Relaxed point defects in AgMoPO6 (P21/c)

Each is one defect in a periodic cell, named by the atoms that it adds and removes. Nearby atoms may have rearranged, and its site needn't be the most stable one. Unless it was free, the lattice is the bulk crystal's, which may come from another functional.

Ru in place of one P atom (Ag16Mo16O96P15Ru, charge +3), loosely relaxed in r2SCAN:
144
Lattice="-12.6912 0 0.0551 -5.7528 0 12.1111 -6.3456 11.9238 0.0275" pbc="T T T"
O -4.591 8.042 0.125
O -10.884 8.037 0.163
O -14.13 8.769 0.378
O -7.758 8.757 0.448
O -4.362 5.335 0.57
O -10.782 5.353 0.614
O -11.178 0.804 0.763
O -4.838 0.833 0.753
P -14.215 7.302 0.831
P -7.86 7.306 0.889
O -16.173 10.605 1.029
O -9.825 10.64 1.037
O -12.275 10.515 1.149
O -18.625 10.519 1.213
Mo -14.245 10.694 1.418
Mo -7.902 10.72 1.398
O -6.58 6.741 1.488
P -17.405 11.402 1.537
P -11.07 11.416 1.508
Ag -12.838 2.483 1.563
Ag -3.149 3.251 1.587
O -12.923 6.901 1.578
Mo -4.632 7.171 1.616
O -7.818 0.425 1.749
O -1.474 0.464 1.688
Ag -6.493 2.485 1.653
Mo -11.012 7.202 1.695
Ag -9.551 3.578 1.831
O -15.35 7.144 1.859
O -9.001 7.094 1.889
O -17.532 8.375 2.877
O -11.085 8.443 2.88
O -13.96 4.08 2.983
O -14.303 9.909 2.966
O -7.961 9.987 2.968
O -17.286 11.611 3.035
O -11.016 11.622 3.012
O -7.639 4.04 3.112
O -10.923 5.719 3.143
O -4.525 5.664 3.075
O -10.805 2.421 3.288
O -4.37 2.421 3.251
O -12.879 1.034 4.277
O -6.526 1.14 4.277
Ag -12.42 9.649 4.304
O -7.744 6.417 4.446
Ag -18.745 9.573 4.358
Mo -10.884 1.188 4.487
Mo -4.529 1.196 4.457
O -14.094 6.378 4.463
Ag -8.973 8.476 4.471
O -8.958 0.82 4.608
O -2.615 0.774 4.575
Mo -13.997 4.671 4.586
P -17.179 5.438 4.621
P -10.83 5.487 4.646
Mo -7.66 4.736 4.699
Ag -15.301 8.453 4.67
O -15.951 4.564 5
O -9.635 4.578 4.975
O -5.72 4.632 5.02
O -12.096 4.689 5.078
P -14.013 1.303 5.272
P -7.676 1.339 5.274
O -17.11 6.774 5.377
O -10.693 6.807 5.401
O -14.119 2.819 5.533
O -11.181 11.288 5.529
O -7.811 2.826 5.627
O -17.49 11.293 5.605
O -11.003 2.061 5.971
O -4.582 2.055 5.956
O -20.313 9.873 6.204
O -14.033 9.909 6.159
O -17.053 9.081 6.536
O -10.553 9.144 6.519
O -7.395 0.631 6.59
O -13.736 0.66 6.616
O -12.714 7.818 6.801
O -14.05 4.948 6.938
O -7.658 5.043 6.878
P -17.213 10.567 6.904
P -10.839 10.645 6.86
O -15.243 7.339 7.117
O -19.161 7.279 7.179
Mo -17.247 7.184 7.448
Ru -13.697 6.545 7.519
O -8.922 7.082 7.485
Mo -10.763 7.401 7.491
O -9.597 11.266 7.488
Ag -15.813 3.461 7.589
O -15.962 11.12 7.607
Ag -9.032 2.964 7.707
P -7.571 6.323 7.672
Mo -14.039 10.715 7.693
Mo -20.36 10.75 7.689
Ag -6.01 2.269 7.822
Ag -12.377 2.532 7.762
O -17.09 5.524 7.8
O -11.646 5.899 7.816
O -12.01 10.736 7.834
O -18.379 10.719 7.899
O -20.674 9.541 8.872
O -14.153 9.466 8.855
O -17.068 7.92 9.048
O -10.942 8.197 9.006
O -13.835 0.309 9.134
O -7.505 0.288 9.109
O -16.739 2.018 9.215
O -10.419 1.966 9.162
O -20.022 6.16 9.193
O -13.834 6.589 9.251
O -7.181 3.47 9.356
O -13.474 3.617 9.382
O -9.317 4.798 10.35
Ag -15.413 7.614 10.426
O -23.199 11.47 10.413
O -16.9 11.463 10.423
O -15.6 4.813 10.466
P -13.697 0.495 10.63
P -7.353 0.49 10.612
Mo -20.002 4.675 10.643
Ag -12.08 9.406 10.558
Mo -10.506 1.202 10.73
Mo -13.617 4.663 10.745
O -18.053 5.074 10.715
Ag -21.763 9.054 10.743
Ag -18.115 9.424 10.712
Mo -16.825 1.205 10.76
O -11.75 5.186 10.781
O -12.461 1.364 10.943
O -6.107 1.356 10.895
O -8.57 1.291 11.124
O -14.905 1.299 11.156
P -16.799 4.587 11.439
P -10.433 4.615 11.391
O -19.931 11.075 11.381
O -13.568 11.078 11.368
O -10.613 3.131 11.718
O -20.194 6.442 11.732
O -13.959 6.503 11.711
O -16.902 3.108 11.799
O -13.672 3.694 12.136
O -20.077 3.759 12.105

Nb in place of one Mo atom (Ag16Mo15NbO96P16, charge -1), loosely relaxed in r2SCAN:
144
Lattice="-12.6912 0 0.0551 -5.7528 0 12.1111 -6.3456 11.9238 0.0275" pbc="T T T"
O -4.629 8.071 0.123
O -7.726 8.79 0.449
O -4.431 5.358 0.524
O -14.177 8.796 0.504
O -10.799 5.321 0.555
O -4.867 0.83 0.764
O -11.215 0.859 0.783
P -7.894 7.305 0.794
P -14.285 7.306 0.852
O -9.843 10.645 1.042
O -16.194 10.667 1.037
O -18.635 10.559 1.232
O -12.307 10.551 1.257
O -6.604 6.74 1.431
Mo -7.916 10.716 1.407
Ag -6.628 2.527 1.497
O -13.036 6.765 1.522
Mo -14.268 10.718 1.458
P -11.074 11.432 1.546
P -17.42 11.452 1.547
Ag -12.884 2.546 1.557
Nb -11.056 7.245 1.631
Mo -4.716 7.178 1.597
O -1.494 0.462 1.704
Ag -3.18 3.592 1.74
O -7.856 0.467 1.754
O -8.994 7.099 1.821
Ag -9.549 3.743 1.853
O -15.438 7.101 1.857
O -17.579 8.382 2.879
O -11.174 8.5 2.94
O -14.41 9.987 3.022
O -7.958 9.985 2.981
O -17.297 11.661 3.043
O -10.934 11.668 3.034
O -10.879 5.625 3.142
O -4.601 5.646 3.065
O -13.926 3.984 3.162
O -7.604 4.006 3.154
O -10.705 2.433 3.314
O -4.346 2.435 3.283
O -6.499 1.143 4.288
O -12.849 1.152 4.319
O -14.063 6.407 4.391
O -7.742 6.418 4.4
Ag -9.23 8.568 4.369
Mo -10.854 1.205 4.507
Mo -4.508 1.21 4.479
Ag -15.433 8.495 4.526
Ag -12.494 9.29 4.458
Ag -18.822 9.357 4.46
O -8.92 0.819 4.629
P -10.825 5.44 4.636
P -17.181 5.455 4.62
O -15.265 0.814 4.656
Mo -13.985 4.744 4.725
Mo -7.653 4.756 4.722
O -15.963 4.571 4.957
O -9.615 4.551 5.018
O -12.068 4.644 5.115
O -5.72 4.669 5.074
P -13.993 1.341 5.329
P -7.641 1.338 5.3
O -17.059 6.793 5.343
O -10.724 6.765 5.384
O -17.448 11.292 5.57
O -11.078 11.307 5.573
O -14.132 2.821 5.703
O -7.763 2.815 5.681
O -10.922 2.055 6.01
O -4.576 2.079 5.973
O -20.223 9.819 6.23
O -13.852 9.817 6.186
O -17.011 9.081 6.512
O -10.662 9.086 6.533
O -13.691 0.595 6.616
O -7.34 0.588 6.585
O -14.077 5.125 6.86
O -7.714 5.11 6.866
P -17.144 10.566 6.866
P -10.793 10.571 6.865
O -19.071 7.245 7.099
O -12.722 7.256 7.102
O -15.171 7.342 7.27
O -8.826 7.325 7.28
Mo -17.135 7.166 7.493
Mo -10.789 7.166 7.497
O -15.864 11.095 7.53
Ag -15.771 3.43 7.635
Ag -9.43 3.434 7.614
P -13.948 6.458 7.595
P -7.591 6.455 7.579
O -9.518 11.097 7.55
Mo -20.277 10.697 7.71
Mo -13.932 10.697 7.671
Ag -12.396 2.428 7.795
Ag -6.055 2.433 7.765
O -17.069 5.495 7.823
O -10.744 5.499 7.84
O -18.283 10.771 7.88
O -11.946 10.782 7.87
O -20.417 9.49 8.93
O -14.101 9.486 8.888
O -17.241 7.911 9.042
O -7.508 0.281 9.114
O -20.146 6.266 9.133
O -13.835 6.253 9.09
O -10.87 7.929 9.057
O -13.801 0.284 9.151
O -16.798 1.933 9.177
O -10.453 1.979 9.184
O -7.198 3.546 9.34
O -13.538 3.551 9.357
O -9.354 4.799 10.338
O -15.706 4.793 10.36
O -16.952 11.481 10.426
Ag -21.6 8.396 10.479
Ag -15.313 8.556 10.481
O -23.297 11.458 10.471
P -13.707 0.492 10.65
P -7.38 0.488 10.611
Mo -20.049 4.767 10.6
Mo -13.715 4.769 10.567
Ag -11.895 9.368 10.635
Mo -10.529 1.217 10.745
O -18.126 5.179 10.708
O -11.773 5.165 10.681
Ag -18.218 9.368 10.708
Mo -16.873 1.207 10.754
O -6.157 1.373 10.918
O -12.5 1.397 10.978
O -14.946 1.283 11.129
O -8.599 1.29 11.119
P -10.504 4.62 11.346
P -16.856 4.609 11.366
O -19.922 11.092 11.42
O -13.599 11.082 11.375
O -13.944 6.58 11.603
O -17.033 3.124 11.685
O -10.655 3.141 11.713
O -20.347 6.583 11.658
O -20.105 3.89 12.088
O -13.761 3.89 12.052
O -16.738 8.125 12.145

Nb in place of one Mo atom (Ag16Mo15NbO96P16, charge +1, atomic moments summing to 1.9 μB), loosely relaxed in r2SCAN:
144
Lattice="-12.6912 0 0.0551 -5.7528 0 12.1111 -6.3456 11.9238 0.0275" pbc="T T T"
O -4.623 8.077 0.129
O -7.731 8.794 0.406
O -10.812 5.33 0.541
O -4.451 5.366 0.522
O -14.187 8.813 0.486
O -11.208 0.842 0.781
O -4.86 0.824 0.756
P -7.892 7.312 0.763
P -14.303 7.332 0.853
O -16.199 10.645 1.097
O -9.853 10.625 1.062
O -12.309 10.536 1.222
O -18.651 10.554 1.259
O -6.623 6.723 1.393
Mo -7.929 10.699 1.432
Ag -12.909 2.518 1.544
Ag -6.603 2.535 1.497
O -13.021 6.845 1.536
Mo -14.281 10.726 1.465
P -11.086 11.43 1.54
Nb -11.045 7.172 1.587
Mo -4.726 7.173 1.595
P -17.433 11.453 1.572
Ag -3.189 3.577 1.737
O -1.511 0.431 1.768
O -7.855 0.465 1.77
Ag -9.534 3.648 1.809
O -9.011 7.132 1.792
O -15.44 7.126 1.872
O -17.653 8.362 2.88
O -11.11 8.484 3.008
O -8.023 9.893 2.984
O -14.32 9.965 3.036
O -10.988 11.655 3.035
O -13.938 3.979 3.149
O -10.832 5.629 3.104
O -4.593 5.643 3.057
O -17.319 11.672 3.064
O -7.613 3.964 3.162
O -10.724 2.443 3.31
O -4.358 2.433 3.281
O -12.868 1.138 4.32
O -6.518 1.145 4.31
Ag -9.258 8.417 4.277
O -14.054 6.409 4.371
O -7.723 6.4 4.371
Ag -12.492 9.385 4.392
Mo -10.879 1.222 4.513
Mo -4.525 1.211 4.481
Ag -18.852 9.257 4.506
P -10.797 5.437 4.605
P -17.177 5.452 4.613
Ag -15.397 8.482 4.568
O -15.29 0.817 4.673
O -8.942 0.86 4.653
Mo -13.981 4.744 4.709
Mo -7.633 4.736 4.718
O -9.601 4.549 5.006
O -15.953 4.583 4.961
O -5.71 4.648 5.057
O -12.051 4.666 5.069
P -14.006 1.337 5.334
P -7.653 1.339 5.329
O -17.085 6.793 5.339
O -10.687 6.787 5.325
O -17.435 11.321 5.586
O -11.111 11.301 5.565
O -14.126 2.823 5.701
O -7.746 2.819 5.733
O -10.981 2.092 6.007
O -4.603 2.085 5.974
O -20.187 9.811 6.216
O -13.791 9.804 6.201
O -17.024 9.082 6.472
O -10.689 9.076 6.475
O -13.703 0.599 6.626
O -7.36 0.566 6.603
O -14.038 5.115 6.84
O -7.682 5.131 6.852
P -17.14 10.563 6.86
P -10.798 10.559 6.85
O -12.7 7.253 7.099
O -19.048 7.273 7.163
O -15.152 7.334 7.185
O -8.811 7.344 7.237
Mo -17.114 7.173 7.482
Mo -10.773 7.179 7.485
O -15.844 11.049 7.533
O -9.512 11.064 7.519
Ag -15.759 3.418 7.607
Ag -9.426 3.434 7.602
P -13.938 6.455 7.564
P -7.59 6.467 7.582
Ag -6.03 2.515 7.742
Mo -20.265 10.694 7.7
Mo -13.921 10.683 7.693
Ag -12.388 2.48 7.769
O -17.051 5.507 7.817
O -10.716 5.511 7.81
O -18.273 10.759 7.883
O -11.936 10.757 7.877
O -20.424 9.489 8.918
O -14.122 9.464 8.909
O -17.103 7.941 9.038
O -10.834 7.93 9.048
O -7.482 0.242 9.136
O -20.194 6.268 9.139
O -13.88 6.26 9.067
O -13.798 0.261 9.153
O -16.834 1.944 9.178
O -10.487 1.994 9.176
O -13.557 3.537 9.336
O -7.222 3.535 9.328
O -15.73 4.806 10.346
O -9.382 4.808 10.338
O -16.954 11.489 10.41
Mo -13.735 4.761 10.538
Ag -21.591 8.379 10.469
Ag -15.313 8.453 10.466
O -23.31 11.457 10.459
P -13.716 0.49 10.649
P -7.384 0.488 10.631
Mo -20.084 4.752 10.59
Mo -16.883 1.203 10.748
Mo -10.539 1.228 10.735
O -18.153 5.166 10.709
O -11.805 5.165 10.683
Ag -11.855 9.396 10.655
Ag -18.195 9.446 10.759
O -6.164 1.372 10.948
O -12.51 1.393 10.984
O -14.958 1.283 11.114
O -8.61 1.303 11.096
P -16.876 4.601 11.349
P -10.53 4.623 11.346
O -19.94 11.095 11.437
O -13.623 11.093 11.424
O -13.999 6.598 11.576
O -17.027 3.123 11.702
O -10.675 3.144 11.718
O -20.338 6.575 11.68
O -13.811 3.897 12.029
O -20.147 3.88 12.08
O -16.708 8.094 12.12

Nb in place of one Mo atom (Ag16Mo15NbO96P16, charge +3), loosely relaxed in r2SCAN:
144
Lattice="-12.6912 0 0.0551 -5.7528 0 12.1111 -6.3456 11.9238 0.0275" pbc="T T T"
O -4.672 8.039 0.104
O -10.964 8.1 0.22
O -4.431 5.352 0.488
O -7.803 8.749 0.488
O -14.112 8.763 0.464
O -11.201 0.606 0.566
O -10.781 5.429 0.568
O -4.834 0.841 0.846
P -14.25 7.291 0.858
P -7.912 7.261 0.864
O -16.2 10.481 1.076
O -9.857 10.608 1.077
O -18.657 10.45 1.319
O -12.308 10.557 1.254
O -6.62 6.757 1.526
Mo -7.929 10.618 1.458
Mo -14.261 10.653 1.474
P -17.408 11.302 1.541
Ag -6.741 2.376 1.601
O -12.974 6.794 1.557
Mo -4.703 7.222 1.609
P -11.071 11.417 1.595
Ag -14.073 2.496 1.685
Mo -11.057 7.215 1.695
O -7.952 0.4 1.767
O -1.515 0.37 1.768
O -15.415 7.105 1.848
Ag -4.074 3.705 1.89
Ag -9.504 3.79 1.887
O -9.054 7.054 1.86
O -17.544 8.429 2.874
O -11.163 8.417 2.92
O -14.325 9.904 3.032
O -8.015 9.877 3.018
O -17.259 11.745 2.962
O -13.94 4.129 3.145
O -10.906 5.661 3.118
O -4.595 5.68 3.106
O -10.953 11.584 3.098
O -7.535 3.953 3.192
O -10.703 2.494 3.303
O -4.228 2.32 3.382
O -12.848 1.127 4.333
O -6.47 1.107 4.305
O -7.658 6.408 4.348
Mo -10.863 1.259 4.474
O -14.037 6.455 4.463
Ag -18.778 9.229 4.528
Ag -12.404 9.405 4.454
O -8.907 0.94 4.608
Mo -4.481 1.115 4.583
P -10.804 5.452 4.62
Ag -15.36 8.5 4.597
Ag -9.083 8.507 4.57
Mo -13.96 4.778 4.733
Mo -7.615 4.76 4.734
P -17.152 5.468 4.672
O -15.256 0.759 4.772
O -15.933 4.587 4.986
O -9.579 4.562 4.953
O -12.038 4.673 5.118
O -5.683 4.666 5.113
P -7.613 1.303 5.321
O -10.669 6.786 5.348
P -13.965 1.344 5.369
O -17.033 6.811 5.373
O -17.343 11.309 5.526
O -11.05 11.279 5.647
O -14.104 2.832 5.694
O -7.635 2.79 5.794
O -10.941 2.091 5.986
O -4.663 2.05 6.03
O -13.792 9.743 6.212
O -20.176 9.815 6.21
O -17.022 9.068 6.465
O -10.667 9.051 6.525
O -7.352 0.497 6.573
O -13.654 0.617 6.669
O -7.687 5.132 6.85
P -17.102 10.566 6.818
O -14.042 5.145 6.903
P -10.768 10.522 6.937
O -19.034 7.265 7.109
O -12.68 7.256 7.102
O -8.793 7.354 7.225
O -15.144 7.355 7.314
Ag -6.099 2.785 7.545
Ag -9.617 3.414 7.503
Mo -17.111 7.195 7.511
Mo -10.751 7.155 7.48
O -15.822 11.01 7.533
P -13.907 6.492 7.631
P -7.57 6.48 7.561
O -9.469 10.988 7.605
Mo -13.912 10.638 7.683
Mo -20.216 10.68 7.701
Ag -15.473 3.688 7.809
O -17.046 5.518 7.847
O -10.681 5.484 7.792
O -18.238 10.795 7.828
Ag -12.395 2.246 7.925
O -11.912 10.727 7.94
O -17.001 2.494 8.932
O -14.069 9.412 8.909
O -20.298 9.469 8.93
O -16.75 1.112 9.006
O -7.583 0.183 9.12
O -20.161 6.305 9.122
O -13.757 6.288 9.126
O -10.814 7.883 9.065
O -17.205 7.963 9.061
O -13.697 0.269 9.159
O -10.479 1.871 9.223
O -7.102 3.584 9.267
O -13.631 3.544 9.366
O -9.321 4.819 10.292
O -15.684 4.895 10.359
Ag -21.563 8.281 10.426
Mo -20.037 4.779 10.548
Ag -15.441 8.713 10.54
Ag -12.372 8.704 10.479
O -16.945 11.41 10.517
P -7.405 0.374 10.6
Mo -13.659 4.78 10.591
O -11.741 5.139 10.628
Ag -18.399 9.322 10.561
P -13.674 0.458 10.658
O -18.105 5.287 10.68
Mo -10.506 1.154 10.799
O -6.116 1.235 10.797
O -14.963 1.258 11.034
Nb -16.901 1.541 10.973
O -12.494 1.36 11.072
O -8.562 1.24 11.154
P -10.466 4.601 11.291
P -16.834 4.804 11.347
O -13.583 11.011 11.411
O -19.982 11.063 11.438
O -10.595 3.132 11.674
O -17.005 3.28 11.73
O -20.293 6.527 11.687
O -13.92 6.556 11.653
O -20.048 3.85 11.983
O -13.763 3.891 12.061

Nb in place of one Mo atom (Ag16Mo15NbO96P16, atomic moments summing to 1 μB), loosely relaxed in r2SCAN:
144
Lattice="-12.6912 0 0.0551 -5.7528 0 12.1111 -6.3456 11.9238 0.0275" pbc="T T T"
O -4.631 8.076 0.122
O -7.739 8.799 0.422
O -4.449 5.364 0.523
O -14.171 8.8 0.493
O -10.801 5.328 0.56
O -11.207 0.844 0.784
O -4.862 0.832 0.761
P -14.296 7.313 0.845
P -7.9 7.315 0.783
O -9.843 10.642 1.043
O -16.186 10.649 1.076
O -12.298 10.542 1.227
O -18.636 10.551 1.253
O -6.618 6.747 1.418
Mo -7.917 10.71 1.421
Ag -6.635 2.524 1.486
O -13.033 6.782 1.509
Mo -14.262 10.71 1.471
P -11.075 11.435 1.54
Ag -12.886 2.537 1.559
Nb -11.06 7.211 1.612
Mo -4.722 7.178 1.592
P -17.418 11.448 1.564
O -1.495 0.449 1.733
Ag -3.182 3.58 1.732
O -7.845 0.453 1.776
Ag -9.54 3.694 1.83
O -9.006 7.128 1.814
O -15.439 7.114 1.86
O -17.601 8.378 2.878
O -11.186 8.498 2.946
O -8.003 9.942 2.982
O -14.326 9.953 3.036
O -10.957 11.656 3.033
O -10.868 5.638 3.122
O -4.603 5.654 3.063
O -17.299 11.663 3.057
O -13.925 3.991 3.154
O -7.603 4 3.155
O -10.721 2.443 3.309
O -4.353 2.438 3.277
O -12.858 1.144 4.321
O -6.506 1.147 4.299
Ag -9.261 8.51 4.339
O -14.059 6.414 4.382
O -7.738 6.418 4.389
Mo -10.866 1.218 4.507
Mo -4.516 1.216 4.474
Ag -15.446 8.495 4.509
Ag -18.837 9.323 4.474
Ag -12.434 9.282 4.497
O -8.929 0.838 4.635
P -10.815 5.444 4.619
P -17.18 5.461 4.617
O -15.278 0.813 4.66
Mo -13.986 4.748 4.716
Mo -7.644 4.755 4.719
O -15.96 4.58 4.953
O -9.61 4.557 5.004
O -12.061 4.665 5.097
O -5.717 4.669 5.069
P -14.002 1.342 5.329
P -7.648 1.344 5.311
O -17.066 6.798 5.345
O -10.704 6.786 5.35
O -17.447 11.307 5.573
O -11.102 11.31 5.574
O -14.133 2.826 5.692
O -7.76 2.823 5.697
O -10.939 2.075 6.007
O -4.581 2.088 5.967
O -20.21 9.822 6.224
O -13.804 9.815 6.191
O -17.017 9.085 6.494
O -10.685 9.087 6.492
O -13.704 0.602 6.622
O -7.353 0.584 6.594
O -14.063 5.123 6.851
O -7.703 5.128 6.857
P -17.144 10.568 6.858
P -10.799 10.572 6.862
O -19.057 7.266 7.135
O -12.71 7.254 7.089
O -15.16 7.345 7.229
O -8.819 7.341 7.265
Mo -17.122 7.179 7.492
Mo -10.78 7.17 7.489
O -15.852 11.08 7.52
O -9.519 11.078 7.542
Ag -15.763 3.429 7.625
Ag -9.429 3.435 7.604
P -13.943 6.46 7.578
P -7.589 6.465 7.583
Mo -20.27 10.701 7.708
Mo -13.93 10.698 7.681
Ag -12.401 2.433 7.794
Ag -6.037 2.471 7.754
O -17.059 5.512 7.826
O -10.732 5.506 7.826
O -18.275 10.772 7.881
O -11.945 10.768 7.88
O -20.413 9.492 8.922
O -14.136 9.482 8.894
O -17.153 7.943 9.046
O -10.862 7.933 9.047
O -7.495 0.26 9.122
O -20.165 6.271 9.137
O -13.851 6.268 9.078
O -13.807 0.273 9.157
O -16.792 1.941 9.181
O -10.455 1.98 9.178
O -7.206 3.545 9.334
O -13.558 3.551 9.348
O -9.366 4.807 10.337
O -15.717 4.812 10.361
O -16.944 11.483 10.423
Ag -21.596 8.391 10.468
Ag -15.308 8.506 10.492
O -23.289 11.462 10.466
P -7.373 0.489 10.619
Mo -20.063 4.76 10.596
Mo -13.722 4.769 10.554
Ag -11.856 9.393 10.647
P -13.708 0.491 10.655
Mo -10.527 1.225 10.739
O -18.138 5.181 10.719
O -11.787 5.17 10.676
Ag -18.191 9.409 10.745
Mo -16.867 1.209 10.753
O -6.151 1.375 10.92
O -12.498 1.395 10.975
O -14.943 1.285 11.137
O -8.596 1.295 11.11
P -10.516 4.624 11.343
P -16.865 4.613 11.366
O -19.921 11.093 11.433
O -13.597 11.089 11.396
O -13.976 6.598 11.592
O -17.025 3.128 11.697
O -10.664 3.144 11.708
O -20.357 6.581 11.66
O -13.775 3.899 12.043
O -20.122 3.885 12.084
O -16.703 8.1 12.121

Nb in place of one Mo atom (Ag16Mo15NbO96P16, charge +2, atomic moments summing to 0.9 μB), loosely relaxed in r2SCAN:
144
Lattice="-12.6912 0 0.0551 -5.7528 0 12.1111 -6.3456 11.9238 0.0275" pbc="T T T"
O -4.628 8.026 0.124
O -11.016 8.153 0.23
O -7.833 8.754 0.405
O -4.515 5.359 0.527
O -10.749 5.477 0.537
O -14.107 8.764 0.533
O -11.22 0.696 0.745
O -4.845 0.832 0.813
P -7.926 7.275 0.842
P -14.252 7.284 0.879
O -16.18 10.559 1.038
O -9.849 10.618 1.064
O -18.634 10.438 1.215
O -12.289 10.547 1.288
Mo -7.909 10.623 1.421
O -12.971 6.75 1.545
Mo -14.234 10.689 1.483
Ag -6.56 2.498 1.607
O -6.644 6.84 1.561
Mo -4.706 7.19 1.622
P -17.412 11.283 1.571
P -11.059 11.431 1.589
O -7.892 0.439 1.741
O -1.438 0.365 1.737
Ag -13.43 2.447 1.737
Mo -11.067 7.236 1.682
Ag -3.381 3.712 1.818
O -9.073 7.118 1.845
Ag -9.504 3.756 1.884
O -15.404 7.054 1.868
O -17.493 8.424 2.876
O -11.215 8.41 2.928
O -7.975 9.866 2.967
O -17.313 11.587 3.034
O -13.953 4.141 3.123
O -10.893 5.651 3.091
O -4.599 5.673 3.099
O -14.363 9.979 3.052
O -10.915 11.632 3.078
O -7.528 3.974 3.159
O -10.664 2.376 3.262
O -4.274 2.403 3.354
O -12.834 1.12 4.308
O -6.468 1.15 4.299
O -7.686 6.398 4.37
Mo -10.837 1.189 4.492
Mo -4.477 1.177 4.535
O -14.002 6.48 4.452
Ag -18.715 9.34 4.486
Ag -12.445 9.358 4.49
O -8.897 0.816 4.632
P -10.805 5.438 4.593
Ag -15.402 8.5 4.603
Ag -8.995 8.481 4.602
O -15.25 0.751 4.731
Mo -7.612 4.739 4.718
Mo -13.96 4.805 4.724
P -17.168 5.484 4.657
O -9.584 4.551 4.931
O -15.927 4.627 4.988
O -12.038 4.636 5.064
O -5.685 4.656 5.105
P -13.964 1.335 5.334
P -7.616 1.307 5.311
O -10.703 6.766 5.332
O -17.073 6.818 5.384
O -14.11 2.828 5.63
O -17.402 11.29 5.575
O -11.108 11.282 5.601
O -7.729 2.792 5.722
O -10.91 2.078 5.964
O -4.582 2.057 6.031
O -20.168 9.839 6.184
O -13.867 9.781 6.21
O -10.64 9.051 6.497
O -7.308 0.546 6.585
O -13.643 0.636 6.648
O -16.973 9.082 6.557
O -14.005 5.129 6.869
O -7.676 5.096 6.86
P -10.783 10.528 6.877
P -17.108 10.575 6.882
O -19.046 7.25 7.148
O -12.69 7.267 7.112
O -8.801 7.312 7.214
O -15.149 7.31 7.324
Ag -9.526 3.384 7.547
Ag -15.637 3.509 7.51
Mo -10.759 7.132 7.457
Mo -17.111 7.177 7.544
O -9.487 11.043 7.521
O -15.84 11.118 7.547
Ag -6.104 2.827 7.575
P -7.576 6.446 7.576
P -13.903 6.457 7.62
Mo -20.243 10.694 7.68
Mo -13.914 10.687 7.675
Ag -12.388 2.41 7.817
O -10.7 5.462 7.772
O -17.077 5.5 7.854
O -11.921 10.691 7.905
O -18.262 10.778 7.881
O -20.395 9.462 8.885
O -14.146 9.49 8.912
O -10.828 7.856 9.044
O -7.519 0.269 9.114
O -16.824 1.038 9.106
O -16.96 2.414 9.076
O -13.737 6.239 9.113
O -20.2 6.258 9.137
O -17.233 7.92 9.1
O -13.776 0.25 9.151
O -10.482 1.932 9.221
O -13.647 3.497 9.341
O -7.137 3.552 9.366
O -15.719 4.872 10.33
O -9.357 4.779 10.37
Ag -21.615 8.3 10.442
Ag -12.533 8.493 10.365
Ag -18.541 9.161 10.546
O -16.887 11.446 10.499
P -13.677 0.422 10.644
P -7.422 0.426 10.604
Mo -13.707 4.715 10.563
Mo -20.088 4.767 10.616
O -11.783 5.07 10.642
O -18.138 5.252 10.715
Ag -15.622 9.298 10.68
Mo -10.523 1.199 10.787
O -6.112 1.228 10.916
O -12.511 1.352 11.014
O -14.983 1.173 11.09
O -8.571 1.31 11.131
Nb -16.892 1.524 11.082
P -16.841 4.813 11.35
P -10.521 4.582 11.364
O -19.918 11.03 11.423
O -13.677 11.031 11.377
O -13.898 6.487 11.682
O -20.3 6.565 11.679
O -10.64 3.109 11.75
O -16.988 3.293 11.797
O -13.842 3.818 12.027
O -20.089 3.885 12.097
